Relaxed structures from a DFT study of one triplet O2 molecule in borophosphosilicate glass with three B and two P to 14 Si (modelled as Si28B6P4O75)

They can include metastable forms, forms that only their symmetry keeps from distorting, and reference structures, such as a clean host or a free molecule. Many lattices were held, and may come from another functional. Learned potentials proposed many of the starting structures, and made any amorphous part.

A cell of the film with one added O2 (6 B, 77 O, 4 P and 28 Si atoms, net moment 2 μB), relaxed in r2SCAN+rVV10:
115
Lattice="11.586 -0.1033 0.2494 -0.1051 11.793 0.2544 0.2481 0.2535 11.7058" pbc="T T T"
O 8.407 1.268 0.374
Si 7.284 2.448 0.353
O -0.004 9.601 0.393
O 2.177 8.51 0.523
Si 1.798 6.915 0.675
O 0.215 6.766 0.892
O 5.903 1.827 0.955
O 9.536 8.065 1.146
O 1.869 10.927 1.09
O 7.761 3.691 1.242
Si 5.49 10.395 1.193
B 5.959 7.697 1.32
O 7.076 10.744 1.256
O 5.279 8.854 1.608
O 9.533 5.488 1.82
Si 10.359 6.843 1.838
O 11.609 0.788 1.86
O 2.636 6.247 1.889
Si 1.359 0.083 2.02
O 2.524 1.141 2.294
Si 5.523 1.101 2.346
O 10.004 2.862 2.271
Si 8.931 4.072 2.289
O 6.111 6.801 2.336
O 4.814 11.414 2.261
Si 10.451 1.412 2.806
O 9.268 0.286 2.884
O 2.663 9.024 3.019
O 4.483 1.98 3.214
O 6.81 1.036 3.298
B 3.15 1.734 3.333
O 10.672 7.297 3.396
Si 2.686 6.116 3.506
O 0.898 11.001 3.575
O 8.264 4.211 3.748
O 3.613 9.419 3.681
Si 8.04 0.246 3.943
Si 5.666 6.998 3.899
O 1.38 6.962 4.048
O 2.502 4.634 4.081
O 4.076 6.708 4.054
O 10.936 1.602 4.361
O 11.176 5.024 4.421
O 5.961 8.476 4.439
O 2.512 2.105 4.475
P 11.447 6.453 4.475
O 7.508 10.542 4.602
O 6.551 5.987 4.764
B 1.234 10.603 4.831
Si 7.544 4.763 5.069
Si 2.792 3.521 5.214
O 8.52 1.054 5.265
Si 6.353 9.717 5.373
O 2.419 10.971 5.394
O 0.32 9.813 5.468
O 5.077 10.7 5.612
Si 9.993 1.57 5.678
O 6.692 3.565 5.723
O 4.319 3.74 5.694
O 11.086 7.176 5.796
B 5.474 3.157 6.155
O 8.666 5.239 6.154
O 9.942 2.966 6.441
Si 0.201 8.494 6.376
Si 3.665 10.768 6.412
O 1.786 3.533 6.489
O 10.605 0.468 6.722
O 6.911 9.135 6.774
O 1.655 8.039 6.868
O 5.452 2.142 7.056
O 3.735 0.209 7.172
Si 9.412 4.265 7.216
O 3.56 9.396 7.249
B 2.692 8.45 7.666
O 0.925 1.306 7.798
O 10.773 8.62 7.833
Si 1.695 2.747 7.904
O 10.73 4.952 7.911
Si 4.373 1.423 8.013
P 11.047 0.669 8.217
Si 7.19 9.42 8.331
O 8.348 3.907 8.361
O 3.164 2.408 8.454
O 8.674 10.056 8.511
O 5.799 4.515 8.821
O 0.824 3.649 8.928
O 3.534 5.28 8.909
O 0.982 6.079 8.859
O 2.911 7.841 8.857
Si 10.18 9.649 8.899
O 6.048 10.432 8.86
O 11.13 10.982 8.936
O 10.176 1.477 9.057
B 4.858 5.407 9.25
O 7.151 8.066 9.197
O 5.146 0.939 9.334
P 11.506 4.829 9.273
Si 2.473 6.405 9.432
Si 7.301 4.324 9.486
O 5.2 6.484 10.04
Si 5.911 11.481 10.084
O 7.679 5.733 10.21
Si 6.713 7.023 10.338
O 10.273 8.911 10.333
O 2.033 10.447 10.356
O 10.695 4.886 10.475
O 7.43 11.855 10.51
O 7.189 3.154 10.567
O 2.454 6.406 11.036
O 5.186 10.851 11.393
P 1.741 10.096 11.734
O 6.724 7.726 11.783
Si 10.318 9.47 11.843
O 9.6 10.902 11.84
Si 8.267 11.79 11.895

A cell of the film with one added O2 (6 B, 77 O, 4 P and 28 Si atoms, net moment 2 μB), relaxed in r2SCAN+rVV10:
115
Lattice="11.586 -0.1033 0.2494 -0.1051 11.793 0.2544 0.2481 0.2535 11.7058" pbc="T T T"
O 0.003 9.573 0.323
O 8.529 1.063 0.384
Si 7.443 2.278 0.401
Si 1.989 6.954 0.708
O 0.423 6.587 0.778
O 2.188 8.591 0.798
O 1.845 11.063 0.773
O 9.684 7.785 0.883
O 6.051 1.657 0.979
Si 5.434 10.321 1.245
O 7.029 10.643 1.3
O 7.894 3.48 1.359
B 6.008 7.683 1.366
Si 10.542 6.658 1.671
O 5.219 8.775 1.657
O 9.695 5.325 1.755
O 11.537 0.592 1.949
O 2.84 6.29 1.916
Si 1.298 11.807 2.126
O 2.448 1.179 2.173
O 4.764 11.351 2.308
Si 5.51 1.033 2.368
O 10.171 2.83 2.43
Si 9.051 3.99 2.359
O 6.266 6.818 2.388
Si 10.486 1.335 2.924
O 9.158 0.403 2.983
O 4.433 2.023 3.043
O 9.179 9.37 3.085
B 3.095 1.819 3.174
O 10.841 7.209 3.196
O 1.215 10.7 3.291
O 6.659 0.951 3.488
Si 2.86 6.285 3.541
O 8.366 4.284 3.79
Si 5.828 7.099 3.94
O 10.058 9.691 3.872
O 1.53 7.158 3.978
Si 8.007 0.371 4.118
O 4.213 6.962 4.091
O 2.699 4.84 4.19
O 2.46 2.282 4.281
P 11.61 6.556 4.389
O 6.231 8.581 4.407
O 11.005 1.453 4.477
O 11.434 5.114 4.495
B 1.579 10.55 4.592
O 6.635 6.042 4.834
O 7.696 10.678 4.948
O 2.781 11.029 5.018
Si 7.643 4.817 5.126
Si 2.883 3.575 5.165
O 8.515 1.332 5.323
O 0.709 9.931 5.434
Si 6.535 9.713 5.502
O 4.424 3.606 5.635
O 11.131 7.402 5.595
O 5.249 10.655 5.734
Si 10.036 1.644 5.767
O 6.791 3.625 5.795
B 5.587 3.127 6.174
O 8.784 5.286 6.197
Si 0.268 8.64 6.266
Si 3.752 10.796 6.301
O 10.149 3.066 6.488
O 1.903 3.55 6.456
O 10.475 0.518 6.868
O 7.004 8.999 6.874
O 3.745 0.267 7.022
O 1.538 7.978 6.988
O 5.575 2.132 7.105
O 3.393 9.459 7.095
Si 9.57 4.353 7.268
B 2.69 8.419 7.585
O 10.713 8.929 7.552
O 0.935 1.363 7.74
Si 1.773 2.768 7.866
Si 4.425 1.389 7.965
O 10.878 5.083 7.958
P 11.063 0.765 8.305
O 3.227 2.378 8.425
O 8.524 3.972 8.424
Si 7.27 9.34 8.427
O 3.188 7.735 8.641
O 8.677 10.131 8.604
Si 10.224 9.745 8.828
O 0.94 3.688 8.902
O 5.961 4.426 8.948
O 3.69 5.197 9.019
O 1.162 6.104 9.001
O 6.033 10.235 8.959
O 11.143 11.085 9.046
O 10.29 1.617 9.194
O 5.116 0.784 9.279
P 11.655 4.88 9.319
B 5.021 5.338 9.327
O 7.398 7.987 9.287
Si 2.699 6.428 9.438
Si 7.477 4.271 9.591
O 5.368 6.465 10.038
O 10.455 8.838 10.146
Si 5.864 11.356 10.118
O 2.098 10.045 10.267
O 7.8 5.659 10.387
Si 6.865 6.976 10.419
O 10.829 4.891 10.512
O 7.411 3.052 10.622
O 7.368 11.773 10.555
O 2.783 6.652 11.024
O 5.123 10.789 11.446
Si 10.386 9.298 11.689
P 1.764 10.016 11.681
O 6.782 7.747 11.829
O 9.495 10.624 11.761
Si 8.245 11.614 11.909

A cell of the film with one added O2 (6 B, 77 O, 4 P and 28 Si atoms, net moment 2 μB), relaxed in r2SCAN+rVV10:
115
Lattice="11.5217 0.0742 -0.0318 0.0749 11.6752 -0.374 -0.0308 -0.3733 11.58" pbc="T T T"
O 1.993 3.355 0.217
Si 8.492 8.113 0.241
O 4.184 7.693 0.302
O 3.761 10.427 0.32
O 6.313 11.063 0.268
Si 7.164 0.704 0.396
Si 3.579 3.643 0.376
O 1.859 6.6 0.356
Si 0.281 0.745 0.468
O 3.908 5.226 0.539
O 9.168 9.551 0.467
O 11.136 11.297 0.834
P 3.347 6.647 0.854
O 8.607 0.454 1.07
O 9.471 5.103 1.081
O 6.464 1.958 1.168
Si 5.037 10.768 1.226
Si 9.604 10.907 1.204
B 1.135 3.189 1.28
O 0.372 2.069 1.393
O 4.071 2.955 1.746
O 8.269 7.398 1.683
Si 5.249 1.982 2.241
O 0.473 8.579 2.152
O 1.102 4.138 2.258
Si 8.819 5.981 2.274
O 1.479 9.252 2.338
O 4.663 0.487 2.408
O 3.151 6.691 2.419
O 5.425 9.675 2.361
O 9.478 10.734 2.803
O 7.543 5.218 2.916
O 10.007 6.257 3.326
O 5.284 5.547 3.426
O 5.726 2.537 3.694
Si 3.768 5.938 3.734
B 6.589 5.862 3.663
B 5.301 9.777 3.723
Si 1.448 3.995 3.832
O 2.907 4.635 4.092
O 11.371 0.466 4.154
O 1.557 2.429 4.195
O 4.17 10.343 4.247
Si 10.301 11.062 4.151
O 6.956 6.833 4.533
O 6.286 9.344 4.553
O 0.342 4.786 4.694
O 10.99 9.718 4.747
Si 10.549 5.801 4.771
Si 0.961 1.19 5.033
O 3.593 6.974 5.004
O 6.922 0.965 5.157
P 5.757 2.027 5.172
O 8.723 8.601 5.24
O 4.452 1.194 5.316
Si 7.165 8.221 5.296
Si 3.736 11.484 5.288
O 2.11 0.15 5.454
O 9.368 4.974 5.487
O 10.941 7.158 5.57
O 9.25 -0.031 5.673
Si 10.266 8.621 5.697
Si 8.18 1.033 6.235
O 8.799 2.511 6.213
O 5.926 3.061 6.178
O 0.241 1.792 6.343
P 4.125 6.609 6.448
O 5.285 5.728 6.461
Si 9.182 3.983 6.752
O 4.006 11.033 6.806
O 6.809 8.176 6.882
O 4.419 8.001 7.097
O 2.885 6.024 7.213
O 10.411 9.08 7.235
O 1.754 3.672 7.386
Si 0.372 2.877 7.514
O 10.649 3.958 7.478
O 7.597 0.524 7.637
O 8.098 4.646 7.722
B 5.723 8.017 7.679
Si 2.742 4.685 8.155
O 4.124 3.951 8.44
O 10.906 -0.167 8.508
Si 10.256 10.061 8.482
O 6.034 10.679 8.475
Si 4.536 -0.241 8.622
O 4.788 1.357 8.592
Si 7.485 11.406 8.651
O 9.417 1.836 8.93
O 0.414 1.992 8.914
O 8.707 10.34 8.855
O 5.79 7.877 9.011
Si 4.974 2.828 9.224
Si 7.537 4.519 9.224
P 10.684 1.2 9.257
O 6.504 3.29 9.344
O 3.584 10.978 9.4
O 2.092 5.138 9.555
O 6.802 5.874 9.699
O 11.102 9.468 9.714
O 0.529 7.248 9.868
B 6.579 7.203 9.898
B 0.679 8.598 9.964
O 8.823 4.301 10.186
O 1.897 9.117 10.273
O 7.28 0.602 10.393
Si 1.059 5.884 10.528
O 4.348 2.687 10.717
Si 2.767 10.419 10.67
O 10.829 0.87 10.755
O 11.336 4.975 10.803
O 9.469 6.773 10.988
O 7.109 7.892 10.954
Si 9.761 5.178 11.137
O 1.698 -0.072 11.536

A cell of the film with one added O2 (6 B, 77 O, 4 P and 28 Si atoms, net moment 2 μB), relaxed in r2SCAN+rVV10:
115
Lattice="11.5217 0.0742 -0.0318 0.0749 11.6752 -0.374 -0.0308 -0.3733 11.58" pbc="T T T"
O 1.992 3.345 0.226
Si 8.487 8.104 0.24
O 4.173 7.69 0.289
O 3.763 10.415 0.319
O 6.315 11.055 0.265
Si 7.166 0.694 0.383
Si 3.575 3.644 0.381
O 1.84 6.611 0.361
Si 0.295 0.725 0.467
O 9.181 9.531 0.47
O 3.885 5.228 0.553
O 11.151 11.273 0.83
P 3.331 6.655 0.856
O 8.622 0.434 1.021
O 9.467 5.104 1.085
O 6.48 1.948 1.167
Si 5.038 10.763 1.222
Si 9.612 10.897 1.19
B 1.134 3.173 1.288
O 0.392 2.04 1.404
O 4.084 2.956 1.744
O 8.255 7.39 1.68
Si 5.259 1.978 2.236
O 1.082 4.129 2.259
Si 8.81 5.978 2.277
O 4.666 0.486 2.398
O 3.141 6.717 2.421
O 5.427 9.675 2.361
O 9.471 10.751 2.79
O 7.531 5.215 2.918
O 9.815 3.062 3.242
O 8.88 2.274 3.265
O 9.992 6.263 3.334
O 5.271 5.558 3.422
O 5.739 2.53 3.688
B 6.578 5.866 3.661
Si 3.756 5.951 3.73
B 5.297 9.783 3.723
Si 1.436 4.002 3.833
O 2.896 4.645 4.078
Si 10.301 11.066 4.136
O 11.378 0.466 4.151
O 1.552 2.44 4.205
O 4.167 10.359 4.238
O 6.949 6.837 4.528
O 6.275 9.348 4.56
O 0.337 4.799 4.699
O 10.983 9.71 4.716
Si 10.539 5.806 4.777
Si 0.956 1.198 5.038
O 3.583 6.977 5.009
O 6.918 0.961 5.169
P 5.76 2.031 5.17
O 8.715 8.607 5.235
O 4.45 1.206 5.314
Si 7.159 8.223 5.295
Si 3.736 11.495 5.285
O 2.109 0.163 5.462
O 9.36 4.984 5.502
O 10.931 7.163 5.574
O 9.256 -0.025 5.663
Si 10.26 8.628 5.684
Si 8.185 1.033 6.235
O 8.796 2.515 6.233
O 5.93 3.072 6.168
O 0.229 1.797 6.345
O 5.279 5.729 6.46
P 4.119 6.61 6.451
Si 9.176 3.989 6.765
O 4.009 11.036 6.799
O 6.807 8.172 6.882
O 4.416 8.003 7.098
O 2.882 6.026 7.221
O 10.412 9.102 7.217
O 1.747 3.676 7.388
Si 0.364 2.88 7.519
O 10.643 3.963 7.489
O 7.613 0.517 7.636
O 8.092 4.654 7.733
B 5.721 8.015 7.679
Si 2.738 4.684 8.159
O 4.119 3.945 8.435
O 10.901 -0.157 8.51
Si 10.259 10.066 8.476
O 6.039 10.669 8.457
Si 4.542 -0.247 8.616
O 4.789 1.353 8.596
Si 7.487 11.398 8.645
O 0.41 1.997 8.919
O 8.71 10.335 8.861
O 9.413 1.842 8.954
O 5.788 7.874 9.011
Si 4.969 2.825 9.225
Si 7.529 4.518 9.233
P 10.682 1.205 9.268
O 6.498 3.287 9.345
O 3.597 10.963 9.395
O 2.094 5.132 9.565
O 6.792 5.87 9.713
O 11.112 9.466 9.699
O 0.524 7.24 9.856
B 6.573 7.202 9.902
B 0.684 8.59 9.948
O 8.812 4.292 10.196
O 1.906 9.102 10.255
O 7.262 0.599 10.381
Si 1.052 5.88 10.528
O 4.342 2.695 10.717
Si 2.775 10.402 10.661
O 10.839 0.868 10.763
O 11.33 4.97 10.801
O 9.461 6.764 10.984
O 7.106 7.895 10.954
Si 9.756 5.171 11.139
O 1.706 -0.089 11.522

A cell of the film with one added O2 (6 B, 77 O, 4 P and 28 Si atoms, net moment 2 μB), relaxed in r2SCAN+rVV10:
115
Lattice="11.5217 0.0742 -0.0318 0.0749 11.6752 -0.374 -0.0308 -0.3733 11.58" pbc="T T T"
O 1.964 0.24 0.195
O 2.007 3.263 0.235
O 4.171 7.592 0.223
Si 8.475 8.162 0.168
Si 3.579 3.6 0.44
O 1.793 6.621 0.431
O 9.225 9.557 0.418
O 3.904 10.264 0.378
O 6.445 11.007 0.432
Si 0.438 0.636 0.47
Si 7.226 0.674 0.466
O 3.8 5.181 0.704
O 11.23 11.213 0.819
O 9.285 5.105 0.922
P 3.299 6.641 0.885
O 8.731 0.481 1.01
O 6.521 1.915 1.249
B 1.086 3.124 1.246
Si 9.677 10.902 1.166
O 0.325 2.002 1.334
Si 5.114 10.703 1.318
O 8.209 7.439 1.594
O 4.109 2.896 1.788
Si 8.715 5.997 2.149
O 0.981 4.095 2.2
Si 5.282 1.926 2.299
O 4.681 0.439 2.436
O 3.146 6.814 2.447
O 5.43 9.645 2.507
O 7.439 5.277 2.836
O 9.47 10.753 2.76
O 9.956 6.239 3.154
O 5.189 5.479 3.439
B 6.482 5.88 3.612
Si 3.689 5.952 3.728
O 5.785 2.427 3.767
Si 1.327 3.996 3.776
B 5.196 9.807 3.85
O 2.765 4.68 4.02
Si 10.234 11.092 4.14
O 11.323 0.482 4.178
O 1.49 2.445 4.183
O 4.054 10.434 4.275
O 6.806 6.88 4.465
O 0.19 4.761 4.626
Si 10.419 5.813 4.633
O 6.098 9.375 4.767
O 10.871 9.734 4.753
O 3.54 6.941 5.031
Si 0.875 1.246 5.068
O 8.594 8.608 5.199
P 5.669 2.03 5.279
O 9.154 5.045 5.285
Si 7.046 8.204 5.326
O 4.321 1.27 5.381
O 6.761 0.903 5.47
O 10.805 7.152 5.458
O 9.157 0.031 5.624
O 2.003 0.222 5.575
Si 3.557 -0.135 5.741
Si 10.136 8.61 5.658
O 8.696 2.596 6.178
O 5.834 3.135 6.204
O 1.779 8.954 6.206
Si 8.166 1.087 6.319
O 0.095 1.919 6.306
O 5.215 5.696 6.513
P 4.052 6.57 6.476
Si 8.984 4.13 6.601
O 6.758 8.059 6.921
O 3.971 11.054 6.858
O 4.349 7.97 7.11
O 2.799 5.988 7.224
O 10.261 9.004 7.215
O 10.45 4.177 7.315
O 1.699 9.264 7.387
Si 0.088 3.01 7.481
O 1.515 3.731 7.544
O 7.907 4.787 7.583
B 5.646 7.989 7.696
O 7.954 0.743 7.878
Si 2.625 4.68 8.212
O 10.773 -0.172 8.308
O 6.143 10.756 8.276
O 3.982 3.88 8.424
Si 10.239 10.046 8.427
Si 4.58 -0.231 8.641
O 4.82 1.366 8.641
Si 7.556 11.425 8.694
O 11.219 2.238 8.797
O 1.61 0.511 8.921
O 8.72 10.306 8.919
O 5.686 7.939 9.036
Si 7.452 4.628 9.123
P 0.185 0.72 9.158
Si 4.924 2.854 9.233
O 6.44 3.388 9.284
O 3.867 10.882 9.547
O 2.112 5.199 9.645
O 11.207 9.539 9.603
O 6.774 5.964 9.71
O 0.542 7.306 9.905
B 6.519 7.293 9.9
B 0.748 8.653 9.942
O 8.823 4.344 9.961
O 1.96 9.152 10.294
O 7.259 0.569 10.453
O 11.185 0.632 10.587
Si 1.031 5.933 10.575
Si 2.927 10.367 10.747
O 4.385 2.753 10.76
O 11.289 5.025 10.781
O 9.398 6.799 10.88
O 7.082 8.008 10.914
Si 9.69 5.202 11.011

A cell of the film with one added O2 (6 B, 77 O, 4 P and 28 Si atoms, net moment 2 μB), relaxed in r2SCAN+rVV10:
115
Lattice="11.5217 0.0742 -0.0318 0.0749 11.6752 -0.374 -0.0308 -0.3733 11.58" pbc="T T T"
O 6.183 11.138 0.106
Si 7.123 0.724 0.343
O 2.009 3.399 0.264
Si 8.533 8.068 0.318
O 3.65 10.458 0.278
Si 3.588 3.722 0.435
Si 0.207 0.826 0.477
O 1.832 6.628 0.451
O 9.212 9.509 0.518
O 3.896 5.315 0.58
O 4.094 7.805 0.836
O 11.094 11.362 0.852
O 8.517 0.39 1.079
O 6.453 1.987 1.13
O 9.392 5.024 1.126
P 3.262 6.651 1.098
Si 4.958 10.835 1.125
Si 9.578 10.902 1.225
B 1.142 3.232 1.318
O 0.287 2.172 1.37
O 4.094 3.062 1.811
O 8.326 7.375 1.773
Si 5.248 2.021 2.216
O 5.455 9.788 2.243
O 4.59 0.55 2.318
O 1.195 4.126 2.346
Si 8.832 5.933 2.342
O 2.953 6.457 2.627
O 9.462 10.734 2.825
O 7.545 5.227 3.023
O 10.079 6.141 3.341
O 5.244 5.414 3.443
B 5.475 9.871 3.602
O 5.772 2.511 3.672
B 6.517 5.863 3.661
Si 1.49 3.898 3.92
Si 3.758 5.803 3.89
O 11.352 0.438 4.195
O 1.587 2.316 4.173
Si 10.302 11.013 4.171
O 2.929 4.505 4.336
O 6.615 9.537 4.268
O 4.367 10.291 4.286
O 6.717 6.958 4.429
O 11.043 9.669 4.707
O 0.345 4.641 4.772
Si 10.603 5.723 4.805
Si 1.02 1.083 5.031
O 8.851 8.377 5.022
O 6.954 0.924 5.1
P 5.796 1.993 5.142
O 3.715 6.88 5.131
Si 7.255 8.312 5.081
O 2.175 0.009 5.328
O 4.477 1.174 5.281
Si 3.808 11.439 5.253
O 9.319 11.536 5.351
O 9.385 4.965 5.534
O 11.064 7.091 5.558
Si 10.334 8.535 5.624
O 8.857 2.439 6.135
Si 8.183 0.982 6.21
O 5.975 3.011 6.161
O 0.406 1.673 6.398
O 5.427 5.667 6.607
P 4.27 6.55 6.575
O 6.889 8.419 6.648
Si 9.227 3.892 6.738
O 4 11.061 6.801
O 4.601 7.951 7.191
O 10.333 9.045 7.154
O 2.993 6.019 7.329
O 1.793 3.653 7.44
O 10.7 3.851 7.442
Si 0.442 2.799 7.535
O 7.499 0.541 7.591
B 5.969 8.094 7.576
O 8.145 4.507 7.733
Si 2.753 4.671 8.238
O 11.026 11.402 8.191
Si 10.178 9.995 8.428
O 4.14 3.952 8.521
O 5.971 10.708 8.519
Si 4.473 -0.228 8.642
Si 7.435 11.427 8.615
O 4.732 1.368 8.672
O 9.438 1.736 8.791
O 8.64 10.34 8.757
O 0.43 1.92 8.943
O 6.322 7.974 8.861
P 10.685 1.128 9.234
Si 7.599 4.448 9.237
Si 4.981 2.829 9.3
O 6.519 3.265 9.397
O 3.463 10.97 9.361
O 2.037 5.081 9.621
O 6.933 5.848 9.681
O 3.646 7.686 9.713
O 10.88 9.288 9.686
O 4.254 6.632 9.831
O 0.545 7.212 9.946
B 6.809 7.191 9.851
B 0.534 8.572 10.001
O 8.888 4.223 10.199
O 1.658 9.262 10.316
O 7.323 0.639 10.353
Si 1.051 5.852 10.627
Si 2.633 10.495 10.659
O 10.729 0.878 10.756
O 4.375 2.739 10.802
O 11.349 4.929 10.937
O 7.151 7.815 11.027
O 9.49 6.707 11.063
Si 9.76 5.109 11.206
O 1.641 0.057 11.542

A cell of the film with one added O2 (6 B, 77 O, 4 P and 28 Si atoms, net moment 2 μB), relaxed in r2SCAN+rVV10:
115
Lattice="11.5217 0.0742 -0.0318 0.0749 11.6752 -0.374 -0.0308 -0.3733 11.58" pbc="T T T"
O 1.899 3.284 0.168
Si 8.448 8.139 0.228
O 6.296 11.042 0.236
Si 3.475 3.614 0.342
O 4.107 7.645 0.25
O 3.749 10.384 0.275
Si 7.132 0.694 0.362
O 1.738 6.668 0.369
O 9.105 9.589 0.412
Si 0.257 0.727 0.459
O 6.428 4.543 0.518
O 3.702 5.199 0.567
O 6.36 5.764 0.582
O 11.107 11.272 0.807
P 3.234 6.654 0.85
O 8.58 0.48 1.039
O 6.403 1.926 1.133
O 9.416 5.15 1.07
Si 5.016 10.74 1.189
Si 9.565 10.923 1.172
B 1.069 3.155 1.259
O 0.307 2.039 1.408
O 3.991 2.905 1.693
O 8.291 7.47 1.704
Si 5.183 1.954 2.196
O 1.074 4.124 2.219
Si 8.834 6.047 2.289
O 5.411 9.664 2.339
O 4.618 0.453 2.373
O 3.097 6.736 2.419
O 9.44 10.743 2.77
O 7.587 5.312 3.015
O 10.067 6.298 3.296
O 5.273 5.561 3.37
O 5.667 2.531 3.637
B 6.557 5.932 3.671
Si 3.755 5.951 3.701
B 5.334 9.823 3.701
Si 1.447 3.993 3.79
O 2.911 4.629 4.029
O 11.322 0.492 4.138
Si 10.269 11.066 4.116
O 1.546 2.429 4.158
O 4.195 10.347 4.247
O 6.798 6.943 4.533
O 6.378 9.488 4.508
O 0.364 4.795 4.67
Si 10.581 5.823 4.747
O 10.973 9.719 4.691
Si 0.946 1.192 4.996
O 3.593 6.962 4.99
O 6.899 0.995 5.112
P 5.727 2.051 5.123
O 8.736 8.551 5.219
O 4.429 1.21 5.302
Si 7.155 8.306 5.278
Si 3.716 11.496 5.259
O 2.092 0.132 5.368
O 9.386 4.995 5.439
O 9.205 -0.054 5.644
O 10.975 7.169 5.563
Si 10.279 8.624 5.666
O 8.818 2.51 6.136
O 5.904 3.105 6.105
Si 8.16 1.048 6.184
O 0.276 1.793 6.332
P 4.115 6.639 6.447
O 5.277 5.764 6.506
Si 9.187 3.982 6.687
O 3.934 11.077 6.794
O 6.779 8.29 6.859
O 4.396 8.053 7.058
O 2.86 6.08 7.212
O 10.414 9.116 7.194
O 1.734 3.719 7.384
O 10.641 3.958 7.432
Si 0.372 2.89 7.494
O 7.583 0.588 7.605
O 8.091 4.62 7.651
B 5.693 8.108 7.651
Si 2.704 4.745 8.157
O 4.088 4.014 8.429
Si 10.228 10.1 8.435
O 5.999 10.734 8.408
O 10.864 -0.123 8.464
Si 4.497 -0.187 8.593
O 4.752 1.411 8.552
O 8.671 10.365 8.789
O 9.397 1.882 8.949
O 0.398 2.016 8.899
Si 7.381 -0.232 8.976
O 5.763 7.991 8.989
Si 7.509 4.562 9.145
P 10.664 1.23 9.244
Si 4.93 2.878 9.196
O 6.456 3.352 9.307
O 3.572 11.036 9.398
O 6.805 5.965 9.506
O 2.051 5.191 9.56
O 11.07 9.517 9.676
O 0.471 7.288 9.835
B 6.557 7.262 9.83
B 0.641 8.637 9.915
O 8.757 4.356 10.159
O 1.871 9.146 10.194
O 7.248 0.609 10.362
Si 0.99 5.929 10.514
Si 2.751 10.427 10.642
O 10.832 0.865 10.73
O 4.281 2.724 10.678
O 11.275 5.003 10.769
O 9.427 6.807 10.973
O 7.053 7.872 10.952
Si 9.704 5.212 11.118
O 1.687 -0.083 11.56

A cell of the film (6 B, 75 O, 4 P and 28 Si atoms), relaxed in r2SCAN+rVV10:
113
Lattice="11.5217 0.0742 -0.0318 0.0749 11.6752 -0.374 -0.0308 -0.3733 11.58" pbc="T T T"
O 1.972 0.199 0.193
O 2.014 3.232 0.226
O 4.174 7.577 0.242
Si 8.46 8.176 0.151
Si 3.579 3.597 0.438
O 1.782 6.633 0.425
O 9.211 9.57 0.397
O 3.932 10.245 0.369
O 6.469 11 0.441
Si 0.453 0.613 0.475
Si 7.245 0.669 0.469
O 3.769 5.175 0.735
O 11.238 11.192 0.816
O 9.254 5.119 0.91
P 3.282 6.641 0.898
O 8.748 0.491 1.03
O 6.528 1.911 1.238
B 1.103 3.098 1.247
Si 9.683 10.897 1.167
Si 5.132 10.694 1.318
O 0.354 1.97 1.355
O 8.192 7.457 1.58
O 4.119 2.888 1.781
Si 8.688 6.013 2.138
O 1 4.079 2.19
Si 5.291 1.918 2.291
O 4.688 0.432 2.425
O 3.106 6.826 2.455
O 5.444 9.643 2.515
O 7.405 5.303 2.822
O 9.483 10.727 2.76
O 9.931 6.249 3.142
O 5.17 5.55 3.465
B 6.475 5.911 3.628
Si 3.658 5.979 3.744
O 5.793 2.416 3.76
Si 1.33 3.991 3.771
B 5.207 9.81 3.857
O 2.765 4.681 4.023
Si 10.243 11.075 4.14
O 11.332 0.466 4.178
O 1.487 2.444 4.191
O 4.07 10.445 4.279
O 6.85 6.879 4.497
O 0.182 4.764 4.597
Si 10.406 5.808 4.614
O 6.103 9.369 4.777
O 10.877 9.718 4.76
O 3.457 6.969 5.043
Si 0.877 1.238 5.07
P 5.675 2.035 5.276
O 9.151 5.021 5.261
O 8.589 8.629 5.292
O 4.323 1.28 5.39
Si 7.042 8.207 5.368
O 6.759 0.901 5.479
O 10.79 7.137 5.453
O 9.158 0.022 5.614
O 2.01 0.221 5.578
Si 3.564 -0.13 5.748
Si 10.151 8.602 5.681
O 8.696 2.586 6.177
O 5.847 3.151 6.185
Si 8.172 1.077 6.317
O 0.087 1.905 6.307
O 5.156 5.723 6.486
P 3.991 6.595 6.48
Si 8.982 4.123 6.587
O 3.977 11.057 6.865
O 6.704 8.058 6.951
O 4.289 7.991 7.121
O 2.758 5.997 7.245
O 10.349 8.99 7.233
O 10.447 4.17 7.305
Si 0.083 3.003 7.476
O 1.511 3.721 7.533
O 7.906 4.795 7.561
B 5.584 7.998 7.714
O 7.974 0.731 7.877
Si 2.611 4.671 8.213
O 10.788 -0.167 8.319
O 6.16 10.755 8.273
O 3.977 3.881 8.408
Si 10.274 10.042 8.433
Si 4.599 -0.225 8.64
O 4.838 1.372 8.641
Si 7.58 11.409 8.691
O 11.226 2.241 8.802
O 1.624 0.518 8.929
O 8.743 10.283 8.901
Si 7.449 4.645 9.101
O 5.617 7.94 9.056
P 0.2 0.726 9.167
Si 4.927 2.866 9.223
O 6.441 3.404 9.266
O 11.252 9.553 9.611
O 3.896 10.897 9.555
O 2.1 5.167 9.656
O 6.768 5.983 9.677
O 8.818 4.362 9.944
O 0.554 7.302 9.886
B 6.49 7.304 9.891
B 0.783 8.645 9.925
O 2.012 9.126 10.247
O 7.294 0.548 10.454
O 11.202 0.641 10.598
Si 1.025 5.929 10.572
Si 2.955 10.348 10.737
O 4.393 2.78 10.753
O 11.275 5.035 10.786
O 9.388 6.812 10.868
O 7.068 8.021 10.895
Si 9.675 5.216 11.004
